Relaxed surfaces of Ni12GaB5 (Immm)

Miller indices refer to the conventional cell with roughly a = 6.7 Å, b = 6.7 Å, c = 7.5 Å. A slab's termination, or an adsorbate's site, needn't be the most stable one. Unless it was free, the lattice is the bulk crystal's, which may come from another functional.

A (111) slab (25 B, 5 Ga and 60 Ni atoms), relaxed in RPBE:
90
Lattice="9.5966 0 0 4.7714 8.9777 0 0 0 23.2953" pbc="T T F"
B 1.613 2.37 7.196
B 7.383 1.117 7.268
Ga 9.5 6.497 7.326
Ni 11.095 8.466 7.275
Ni 5.656 4.446 7.45
Ni 6.787 6.804 7.382
Ni 10.564 4.251 7.451
Ni 9.105 2.135 7.584
Ni 3.341 3.553 7.553
Ni 1.543 0.435 7.663
Ni 5.367 1.834 7.709
B 7.13 2.819 7.721
Ni 13.534 8.426 7.681
B 3.144 1.621 7.87
B 4.786 6.447 7.865
Ni 12.251 6.257 7.999
Ni 8.115 4.539 8.091
Ni 8.719 8.784 8.087
B 6.4 5.55 8.949
B 11.937 4.465 9.032
Ni 1.566 2.618 9.197
Ni 7.059 0.949 9.291
Ni 5.697 7.467 9.421
Ni 10.521 7.619 9.443
Ni 4.295 5.158 9.494
Ni 8.104 6.773 9.549
Ga 9.606 0.701 9.599
Ni 6.357 3.481 9.618
B 4.98 0.574 9.737
Ni 4.001 2.383 9.711
Ni 10.069 5.105 9.775
Ni 8.751 2.964 10.049
Ni 2.53 0.398 10.112
B 12.009 5.918 10.065
B 7.878 4.782 10.152
Ni 12.902 7.727 10.171
B 11.251 8.734 11.007
Ni 6.313 5.749 11.089
B 7.166 7.584 11.144
Ni 2.294 4.124 11.193
Ni 5.747 1.619 11.379
Ni 10.534 1.947 11.543
Ni 9.133 8.379 11.465
Ni 8.142 0.978 11.617
Ga 4.825 3.849 11.648
B 9.624 3.849 11.648
Ni 11.106 6.719 11.679
Ni 8.713 5.75 11.752
Ni 5.288 8.297 11.831
Ni 3.903 6.078 11.916
Ni 7.356 3.573 12.103
B 2.485 0.114 12.152
Ni 3.337 1.948 12.206
B 12.768 7.941 12.288
B 1.773 2.916 13.143
Ni 11.117 8.948 13.124
B 7.238 1.779 13.231
Ni 10.496 4.734 13.247
Ni 7.121 7.3 13.183
Ni 9.178 2.592 13.52
Ni 5.65 5.314 13.584
B 4.67 7.124 13.559
Ni 1.546 0.925 13.746
Ni 3.293 4.217 13.677
Ga 9.642 6.996 13.696
Ni 5.355 2.54 13.801
Ni 8.726 0.078 13.853
Ni 3.953 0.231 13.874
Ni 12.188 6.749 14.004
Ni 8.085 5.08 14.098
B 3.25 2.148 14.346
B 7.311 3.232 14.263
Ni 11.132 3.158 15.204
Ni 5.703 7.891 15.208
Ni 6.996 1.441 15.296
B 4.865 1.251 15.43
B 6.506 6.076 15.426
B 12.117 4.878 15.574
Ni 4.284 5.864 15.586
Ni 8.107 7.263 15.632
Ni 10.484 8.249 15.615
Ni 6.31 4.144 15.743
Ni 10.142 5.562 15.712
Ni 3.995 3.252 15.845
Ni 8.683 3.447 15.845
Ni 2.864 0.894 15.914
Ga 9.747 1.2 15.969
B 11.865 6.58 16.027
Ni 12.923 8.21 16.021
B 8.038 5.328 16.099

A (111) slab with H added as an adsorbate (25 B, 5 Ga, 1 H and 60 Ni atoms), relaxed in RPBE with the first 47 atoms held:
91
Lattice="9.5966 0 0 4.7714 8.9777 0 0 0 23.2953" pbc="T T F"
B 1.613 2.37 5.946
B 7.383 1.117 6.018
Ni 11.095 8.466 6.025
Ga 9.5 6.497 6.076
Ni 6.787 6.804 6.132
Ni 10.564 4.251 6.201
Ni 5.656 4.446 6.2
Ni 9.105 2.135 6.334
Ni 3.341 3.553 6.303
Ni 1.543 0.435 6.413
Ni 13.534 8.426 6.431
Ni 5.367 1.834 6.459
B 7.13 2.819 6.471
B 3.144 1.621 6.62
B 4.786 6.447 6.615
Ni 12.251 6.257 6.749
Ni 8.115 4.539 6.841
Ni 8.719 8.784 6.837
B 6.4 5.55 7.699
B 11.937 4.465 7.782
Ni 1.566 2.618 7.947
Ni 7.059 0.949 8.041
Ni 4.295 5.158 8.244
Ni 5.697 7.467 8.171
Ni 10.521 7.619 8.193
Ga 9.606 0.701 8.349
Ni 8.104 6.773 8.299
Ni 6.357 3.481 8.368
B 4.98 0.574 8.487
Ni 4.001 2.383 8.461
Ni 10.069 5.105 8.525
Ni 8.751 2.964 8.799
B 12.009 5.918 8.815
Ni 2.53 0.398 8.862
B 7.878 4.782 8.902
Ni 12.902 7.727 8.921
Ni 6.313 5.749 9.839
B 11.251 8.734 9.757
Ni 2.294 4.124 9.943
B 7.166 7.584 9.894
Ni 5.747 1.619 10.129
Ni 9.133 8.379 10.215
Ni 10.534 1.947 10.293
Ni 8.142 0.978 10.367
Ga 4.825 3.849 10.398
B 9.624 3.849 10.398
Ni 11.106 6.719 10.429
Ni 8.714 5.752 10.503
Ni 5.29 8.298 10.58
Ni 3.905 6.079 10.662
B 2.491 0.111 10.903
Ni 7.356 3.565 10.861
Ni 3.34 1.947 10.957
B 12.774 7.94 11.041
B 1.776 2.918 11.887
Ni 7.122 7.299 11.932
Ni 11.12 8.944 11.864
B 7.248 1.769 11.995
Ni 10.496 4.734 11.993
Ni 9.181 2.592 12.272
Ni 5.648 5.318 12.33
B 4.661 7.124 12.316
Ni 3.296 4.216 12.419
Ni 1.548 0.928 12.487
Ni 5.364 2.533 12.549
Ga 9.651 7.003 12.461
Ni 8.728 0.086 12.602
Ni 3.957 0.228 12.633
Ni 12.184 6.737 12.743
Ni 8.08 5.08 12.843
B 7.317 3.218 13.032
B 3.253 2.149 13.099
Ni 11.136 3.165 13.947
Ni 5.696 7.899 13.957
Ni 6.951 1.452 14.086
B 4.806 1.296 14.171
B 6.507 6.085 14.157
B 12.122 4.878 14.324
Ni 4.275 5.884 14.328
Ni 8.101 7.269 14.373
Ni 10.465 8.271 14.426
Ni 6.312 4.16 14.497
Ni 10.149 5.565 14.453
Ni 3.998 3.27 14.592
Ni 8.693 3.452 14.593
Ni 2.834 0.893 14.663
Ga 9.783 1.206 14.716
B 8.042 5.337 14.841
B 11.866 6.579 14.766
Ni 12.924 8.219 14.802
H 6.884 0.203 15.299

A (111) slab with H added as an adsorbate (25 B, 5 Ga, 1 H and 60 Ni atoms), relaxed in RPBE with the first 47 atoms held:
91
Lattice="9.5966 0 0 4.7714 8.9777 0 0 0 23.2953" pbc="T T F"
B 1.613 2.37 5.946
B 7.383 1.117 6.018
Ni 11.095 8.466 6.025
Ga 9.5 6.497 6.076
Ni 6.787 6.804 6.132
Ni 10.564 4.251 6.201
Ni 5.656 4.446 6.2
Ni 9.105 2.135 6.334
Ni 3.341 3.553 6.303
Ni 1.543 0.435 6.413
Ni 13.534 8.426 6.431
Ni 5.367 1.834 6.459
B 7.13 2.819 6.471
B 3.144 1.621 6.62
B 4.786 6.447 6.615
Ni 12.251 6.257 6.749
Ni 8.115 4.539 6.841
Ni 8.719 8.784 6.837
B 6.4 5.55 7.699
B 11.937 4.465 7.782
Ni 1.566 2.618 7.947
Ni 7.059 0.949 8.041
Ni 4.295 5.158 8.244
Ni 5.697 7.467 8.171
Ni 10.521 7.619 8.193
Ga 9.606 0.701 8.349
Ni 8.104 6.773 8.299
Ni 6.357 3.481 8.368
B 4.98 0.574 8.487
Ni 4.001 2.383 8.461
Ni 10.069 5.105 8.525
Ni 8.751 2.964 8.799
B 12.009 5.918 8.815
Ni 2.53 0.398 8.862
B 7.878 4.782 8.902
Ni 12.902 7.727 8.921
Ni 6.313 5.749 9.839
B 11.251 8.734 9.757
Ni 2.294 4.124 9.943
B 7.166 7.584 9.894
Ni 5.747 1.619 10.129
Ni 9.133 8.379 10.215
Ni 10.534 1.947 10.293
Ni 8.142 0.978 10.367
Ga 4.825 3.849 10.398
B 9.624 3.849 10.398
Ni 11.106 6.719 10.429
Ni 8.711 5.746 10.507
Ni 3.897 6.074 10.649
Ni 5.292 8.309 10.568
B 2.49 0.115 10.9
Ni 7.35 3.573 10.853
Ni 3.338 1.949 10.954
B 12.776 7.938 11.042
B 1.77 2.913 11.887
Ni 7.116 7.309 11.934
Ni 11.121 8.941 11.873
B 7.234 1.781 11.982
Ni 10.492 4.734 12.003
Ni 9.172 2.596 12.265
Ni 5.611 5.354 12.34
B 4.671 7.163 12.258
Ni 3.29 4.201 12.422
Ga 9.649 6.995 12.443
Ni 1.544 0.926 12.49
Ni 8.719 0.092 12.606
Ni 3.957 0.229 12.618
Ni 5.357 2.544 12.551
Ni 8.054 5.079 12.848
Ni 12.235 6.73 12.777
B 7.306 3.223 13.028
B 3.256 2.141 13.104
Ni 11.13 3.157 13.942
Ni 5.678 7.878 13.938
Ni 6.989 1.437 14.049
B 6.555 6.111 14.084
B 4.839 1.262 14.168
B 12.076 4.901 14.265
Ni 8.117 7.293 14.385
Ni 10.487 8.251 14.364
Ni 6.324 4.196 14.528
Ni 10.128 5.581 14.458
Ni 4.268 5.808 14.464
Ni 3.991 3.238 14.631
Ni 8.689 3.458 14.584
Ni 2.839 0.879 14.657
Ga 9.748 1.204 14.723
B 11.845 6.597 14.789
Ni 12.924 8.21 14.768
B 8.062 5.351 14.851
H 4.886 4.49 15.413

A (111) slab with CO added as an adsorbate (25 B, 1 C, 5 Ga, 60 Ni and 1 O atoms), relaxed in RPBE with the first 47 atoms held:
92
Lattice="9.5966 0 0 4.7714 8.9777 0 0 0 23.2953" pbc="T T F"
B 1.613 2.37 5.946
B 7.383 1.117 6.018
Ni 11.095 8.466 6.025
Ga 9.5 6.497 6.076
Ni 6.787 6.804 6.132
Ni 10.564 4.251 6.201
Ni 5.656 4.446 6.2
Ni 9.105 2.135 6.334
Ni 3.341 3.553 6.303
Ni 1.543 0.435 6.413
Ni 13.534 8.426 6.431
Ni 5.367 1.834 6.459
B 7.13 2.819 6.471
B 3.144 1.621 6.62
B 4.786 6.447 6.615
Ni 12.251 6.257 6.749
Ni 8.115 4.539 6.841
Ni 8.719 8.784 6.837
B 6.4 5.55 7.699
B 11.937 4.465 7.782
Ni 1.566 2.618 7.947
Ni 7.059 0.949 8.041
Ni 4.295 5.158 8.244
Ni 5.697 7.467 8.171
Ni 10.521 7.619 8.193
Ga 9.606 0.701 8.349
Ni 8.104 6.773 8.299
Ni 6.357 3.481 8.368
B 4.98 0.574 8.487
Ni 4.001 2.383 8.461
Ni 10.069 5.105 8.525
Ni 8.751 2.964 8.799
B 12.009 5.918 8.815
Ni 2.53 0.398 8.862
B 7.878 4.782 8.902
Ni 12.902 7.727 8.921
Ni 6.313 5.749 9.839
B 11.251 8.734 9.757
Ni 2.294 4.124 9.943
B 7.166 7.584 9.894
Ni 5.747 1.619 10.129
Ni 9.133 8.379 10.215
Ni 10.534 1.947 10.293
Ni 8.142 0.978 10.367
Ga 4.825 3.849 10.398
B 9.624 3.849 10.398
Ni 11.106 6.719 10.429
Ni 8.712 5.753 10.503
Ni 5.289 8.302 10.578
Ni 3.903 6.077 10.657
B 2.493 0.11 10.903
Ni 7.355 3.567 10.862
Ni 3.343 1.945 10.961
B 12.777 7.938 11.048
B 1.779 2.918 11.885
Ni 7.116 7.299 11.932
Ni 11.119 8.945 11.866
B 7.253 1.769 11.991
Ni 10.495 4.734 11.991
Ni 9.183 2.595 12.269
Ni 5.639 5.325 12.336
B 4.653 7.134 12.299
Ni 3.295 4.216 12.416
Ni 1.548 0.929 12.482
Ga 9.655 7 12.464
Ni 8.722 0.096 12.608
Ni 3.958 0.22 12.636
Ni 5.379 2.529 12.552
Ni 12.184 6.73 12.743
Ni 8.075 5.081 12.843
B 7.325 3.206 13.046
B 3.253 2.147 13.104
Ni 11.134 3.164 13.941
Ni 5.678 7.896 13.953
Ni 6.921 1.449 14.146
B 4.758 1.327 14.156
B 6.5 6.084 14.165
B 12.125 4.858 14.336
Ni 4.27 5.887 14.339
Ni 8.091 7.269 14.364
Ni 6.316 4.161 14.502
Ni 10.152 5.571 14.45
Ni 10.448 8.308 14.493
Ni 3.999 3.281 14.592
Ni 8.699 3.451 14.592
Ni 2.817 0.88 14.666
Ga 9.809 1.207 14.71
B 8.043 5.336 14.839
B 11.885 6.543 14.763
Ni 12.881 8.245 14.838
C 6.821 0.261 15.834
O 6.658 0.531 16.977

A (111) slab with CO added as an adsorbate (25 B, 1 C, 5 Ga, 60 Ni and 1 O atoms), relaxed in RPBE with the first 47 atoms held:
92
Lattice="9.5966 0 0 4.7714 8.9777 0 0 0 23.2953" pbc="T T F"
B 1.613 2.37 5.946
B 7.383 1.117 6.018
Ni 11.095 8.466 6.025
Ga 9.5 6.497 6.076
Ni 6.787 6.804 6.132
Ni 10.564 4.251 6.201
Ni 5.656 4.446 6.2
Ni 9.105 2.135 6.334
Ni 3.341 3.553 6.303
Ni 1.543 0.435 6.413
Ni 13.534 8.426 6.431
Ni 5.367 1.834 6.459
B 7.13 2.819 6.471
B 3.144 1.621 6.62
B 4.786 6.447 6.615
Ni 12.251 6.257 6.749
Ni 8.115 4.539 6.841
Ni 8.719 8.784 6.837
B 6.4 5.55 7.699
B 11.937 4.465 7.782
Ni 1.566 2.618 7.947
Ni 7.059 0.949 8.041
Ni 4.295 5.158 8.244
Ni 5.697 7.467 8.171
Ni 10.521 7.619 8.193
Ga 9.606 0.701 8.349
Ni 8.104 6.773 8.299
Ni 6.357 3.481 8.368
B 4.98 0.574 8.487
Ni 4.001 2.383 8.461
Ni 10.069 5.105 8.525
Ni 8.751 2.964 8.799
B 12.009 5.918 8.815
Ni 2.53 0.398 8.862
B 7.878 4.782 8.902
Ni 12.902 7.727 8.921
Ni 6.313 5.749 9.839
B 11.251 8.734 9.757
Ni 2.294 4.124 9.943
B 7.166 7.584 9.894
Ni 5.747 1.619 10.129
Ni 9.133 8.379 10.215
Ni 10.534 1.947 10.293
Ni 8.142 0.978 10.367
Ga 4.825 3.849 10.398
B 9.624 3.849 10.398
Ni 11.106 6.719 10.429
Ni 8.711 5.746 10.506
Ni 5.288 8.297 10.583
Ni 3.91 6.082 10.675
B 2.484 0.112 10.905
Ni 7.358 3.574 10.855
Ni 3.334 1.951 10.952
B 12.765 7.945 11.035
B 1.778 2.919 11.893
Ni 7.102 7.29 11.937
Ni 11.117 8.954 11.878
B 7.246 1.787 11.981
Ni 10.496 4.733 12.002
Ni 9.18 2.592 12.275
Ni 5.656 5.281 12.323
B 4.689 7.108 12.342
Ni 3.306 4.203 12.436
Ga 9.641 6.994 12.44
Ni 1.55 0.943 12.495
Ni 5.359 2.546 12.539
Ni 8.736 0.075 12.601
Ni 3.938 0.216 12.605
Ni 12.19 6.755 12.749
Ni 8.065 5.084 12.865
B 7.309 3.235 13.03
B 3.28 2.14 13.122
Ni 7 1.447 14.032
Ni 11.167 3.176 13.955
Ni 5.725 7.941 13.974
B 4.848 1.241 14.123
B 6.538 6.123 14.103
B 12.109 4.931 14.271
Ni 4.291 5.923 14.314
Ni 8.123 7.291 14.387
Ni 10.488 8.264 14.355
Ni 10.145 5.591 14.464
Ni 4.066 3.319 14.65
Ni 8.7 3.471 14.589
Ni 6.313 4.199 14.574
Ni 2.867 0.893 14.669
Ga 9.759 1.233 14.732
B 11.858 6.624 14.768
Ni 12.926 8.247 14.772
B 8.063 5.361 14.86
C 5.084 3.737 16.145
O 5.241 3.775 17.304

A (111) slab with CO added as an adsorbate (25 B, 1 C, 5 Ga, 60 Ni and 1 O atoms), relaxed in RPBE with the first 47 atoms held:
92
Lattice="9.5966 0 0 4.7714 8.9777 0 0 0 23.2953" pbc="T T F"
B 1.613 2.37 5.946
B 7.383 1.117 6.018
Ni 11.095 8.466 6.025
Ga 9.5 6.497 6.076
Ni 6.787 6.804 6.132
Ni 10.564 4.251 6.201
Ni 5.656 4.446 6.2
Ni 9.105 2.135 6.334
Ni 3.341 3.553 6.303
Ni 1.543 0.435 6.413
Ni 13.534 8.426 6.431
Ni 5.367 1.834 6.459
B 7.13 2.819 6.471
B 3.144 1.621 6.62
B 4.786 6.447 6.615
Ni 12.251 6.257 6.749
Ni 8.115 4.539 6.841
Ni 8.719 8.784 6.837
B 6.4 5.55 7.699
B 11.937 4.465 7.782
Ni 1.566 2.618 7.947
Ni 7.059 0.949 8.041
Ni 4.295 5.158 8.244
Ni 5.697 7.467 8.171
Ni 10.521 7.619 8.193
Ga 9.606 0.701 8.349
Ni 8.104 6.773 8.299
Ni 6.357 3.481 8.368
B 4.98 0.574 8.487
Ni 4.001 2.383 8.461
Ni 10.069 5.105 8.525
Ni 8.751 2.964 8.799
B 12.009 5.918 8.815
Ni 2.53 0.398 8.862
B 7.878 4.782 8.902
Ni 12.902 7.727 8.921
Ni 6.313 5.749 9.839
B 11.251 8.734 9.757
Ni 2.294 4.124 9.943
B 7.166 7.584 9.894
Ni 5.747 1.619 10.129
Ni 9.133 8.379 10.215
Ni 10.534 1.947 10.293
Ni 8.142 0.978 10.367
Ga 4.825 3.849 10.398
B 9.624 3.849 10.398
Ni 11.106 6.719 10.429
Ni 8.715 5.756 10.506
Ni 5.299 8.303 10.575
Ni 3.898 6.071 10.652
B 2.491 0.12 10.903
Ni 3.324 1.967 10.942
Ni 7.357 3.592 10.861
B 12.773 7.932 11.042
B 1.765 2.909 11.898
Ni 7.135 7.307 11.933
Ni 11.123 8.935 11.88
B 7.229 1.78 11.962
Ni 10.484 4.733 12.005
Ni 9.176 2.588 12.257
B 4.646 7.145 12.265
Ni 3.278 4.21 12.428
Ni 5.625 5.349 12.354
Ni 1.564 0.915 12.524
Ni 5.363 2.578 12.515
Ga 9.646 7.008 12.495
Ni 8.726 0.082 12.597
Ni 3.969 0.258 12.566
Ni 12.18 6.719 12.756
Ni 8.064 5.105 12.869
B 7.321 3.228 12.999
B 3.267 2.132 13.107
Ni 5.654 7.827 13.933
Ni 6.978 1.435 14.023
Ni 11.12 3.117 13.952
B 4.877 1.369 14.121
B 6.441 6.012 14.23
B 12.072 4.855 14.322
Ni 4.239 5.824 14.375
Ni 6.276 4.076 14.49
Ni 10.118 5.526 14.481
Ni 8.048 7.205 14.473
Ni 10.298 8.349 14.546
Ni 3.966 3.248 14.599
Ni 8.67 3.405 14.586
Ni 2.988 0.755 14.728
Ga 9.744 1.153 14.704
Ni 12.818 8.204 14.739
B 11.831 6.553 14.775
B 7.975 5.238 14.873
C 8.76 8.276 15.861
O 8.822 8.409 17.04
